Relaxed surfaces of SrBa2Cl2H4 (I4/mmm)

Miller indices refer to the conventional cell with roughly a = 4.3 Å, c = 20.1 Å. A slab's termination, or an adsorbate's site, needn't be the most stable one. Unless it was free, the lattice is the bulk crystal's, which may come from another functional.

A (001) slab (4 Ba, 4 Cl, 8 H and 2 Sr atoms), relaxed in r2SCAN:
18
Lattice="4.3104 0 0 0 4.3104 0 0 0 34.0961" pbc="T T F"
Cl 0 0 7.886
Ba 2.155 2.155 8.939
H 2.155 0 10.503
H 0 2.155 10.503
Sr 0 0 11.912
H 2.155 0 13.33
H 0 2.155 13.33
Ba 2.155 2.155 14.9
Cl 0 0 15.933
Cl 2.155 2.155 18.163
Ba 0 0 19.196
H 2.155 0 20.766
H 0 2.155 20.766
Sr 2.155 2.155 22.184
H 2.155 0 23.593
H 0 2.155 23.593
Ba 0 0 25.157
Cl 2.155 2.155 26.21
